Relaxed surfaces of NaMgClS (Pnma)

Miller indices refer to the conventional cell with roughly a = 6.7 Å, b = 4.0 Å, c = 12.6 Å. A slab's termination, or an adsorbate's site, needn't be the most stable one. Unless it was free, the lattice is the bulk crystal's, which may come from another functional.

A (101) slab (8 Cl, 8 Mg, 8 Na and 8 S atoms), relaxed in r2SCAN with the first 14 atoms held:
32
Lattice="3.9331 0 0 0 14.7444 0 0 0 26.7623" pbc="T T F"
Mg 2.95 12.291 11.342
Cl 2.95 9.91 11.434
S 0.983 6.639 11.593
S 0.983 13.654 11.785
Na 2.95 1.072 12.092
Cl 0.983 3.021 12.332
Na 0.983 9.038 13.195
Na 2.95 5.707 13.568
Cl 2.95 11.723 14.43
Na 0.983 13.673 14.67
S 2.95 1.09 14.977
S 2.95 8.105 15.169
Cl 0.983 4.834 15.328
Mg 0.983 2.454 15.42
Na 2.95 2.571 7.59
Cl 0.983 1.011 8.227
Cl 2.95 8.351 8.259
Na 0.983 10.115 8.85
S 2.95 12.327 8.842
S 2.95 4.623 9.133
Mg 0.983 13.618 9.244
Mg 2.95 6.927 10.119
Mg 0.983 4.473 10.462
Mg 2.95 10.272 16.301
Mg 0.983 7.817 16.643
Mg 2.95 1.126 17.518
S 0.983 10.122 17.629
S 0.983 2.418 17.92
Na 2.95 4.629 17.912
Cl 0.983 6.393 18.503
Cl 2.95 13.733 18.535
Na 0.983 12.174 19.172

A (201) slab (16 Cl, 16 Mg, 16 Na and 16 S atoms), relaxed in r2SCAN with the first 32 atoms held:
64
Lattice="3.9331 0 0 0 26.885 0 0 0 29.9961" pbc="T T F"
Na 2.95 1.338 11.666
Mg 0.983 14.454 11.845
Cl 0.983 3.181 12.346
Cl 0.983 16.793 12.301
S 0.983 6.872 12.455
S 2.95 20.013 12.895
Cl 2.95 23.704 13.005
Cl 2.95 10.092 13.05
Mg 2.95 12.431 13.506
Na 0.983 25.547 13.684
Na 2.95 5.512 14.164
S 0.983 13.657 14.249
Mg 0.983 19.327 14.154
S 2.95 0.696 14.478
Na 0.983 8.84 14.564
Mg 2.95 21.911 14.574
Na 2.95 15.691 15.043
Mg 0.983 1.921 15.222
Cl 0.983 4.26 15.678
Cl 0.983 17.534 15.723
S 0.983 21.225 15.832
S 2.95 7.48 16.272
Cl 2.95 11.171 16.382
Cl 2.95 24.445 16.427
Mg 2.95 26.783 16.883
Na 0.983 13.014 17.061
Mg 0.983 6.794 17.531
Na 2.95 19.865 17.541
S 0.983 1.124 17.626
S 2.95 15.048 17.855
Na 0.983 23.193 17.941
Mg 2.95 9.378 17.951
S 2.95 25.99 7.514
Na 2.95 3.775 7.718
Mg 0.983 0.038 8.378
Cl 0.983 2.422 8.689
S 2.95 5.599 9.566
Cl 2.95 22.599 9.634
Cl 2.95 9.422 9.655
Mg 2.95 25.004 9.711
Na 0.983 11.027 10.526
Mg 0.983 5.016 10.79
S 0.983 26.061 10.808
Mg 2.95 7.527 11.088
S 2.95 13.334 11.071
Na 2.95 18.116 11.12
Na 0.983 22.378 11.391
Na 2.95 3.519 17.842
Mg 0.983 16.305 18.602
Cl 0.983 4.946 19.042
Cl 0.983 18.625 18.96
S 0.983 8.788 19.147
S 2.95 21.889 19.633
Cl 2.95 25.736 19.654
Na 0.983 0.359 20.249
Mg 2.95 14.547 20.336
Cl 2.95 12.171 20.614
S 0.983 15.705 21.027
Na 0.983 10.54 21.056
Mg 0.983 21.506 21.128
Mg 2.95 23.834 21.193
Na 2.95 17.997 21.476
Cl 0.983 19.561 22.432
S 0.983 23.617 22.415
